Relaxed surfaces of CdIn2Te4 (I-4)

Miller indices refer to the conventional cell with roughly a = 6.2 Å, c = 12.5 Å. A slab's termination, or an adsorbate's site, needn't be the most stable one. Unless it was free, the lattice is the bulk crystal's, which may come from another functional.

A (101) slab (3 Cd, 6 In and 12 Te atoms), relaxed in r2SCAN+rVV10 with the first 11 atoms held:
21
Lattice="6.2916 0 0 -3.1458 6.9857 0 0 0 30.7259" pbc="T T F"
Te 1.712 6.469 11.521
Cd 3.146 4.152 12.301
Te 1.407 1.974 12.808
In 0 6.937 13.705
Te -1.712 4.902 14.627
In 0 2.736 15.11
Te 4.885 0.432 15.865
Te 1.712 3.635 17.139
Cd 3.146 1.319 17.918
Te -1.739 6.126 18.425
In 0 4.104 19.323
Te 1.688 4.997 7.349
Te 1.317 0.594 8.627
In 2.726 2.898 8.711
In -0.04 5.633 9.417
Te -1.325 3.251 10.331
Te 4.536 2.09 20.285
In 0.085 0.004 20.726
Te 1.761 4.625 21.509
Cd 0.016 6.405 22.464
Te 1.09 0.837 23.177
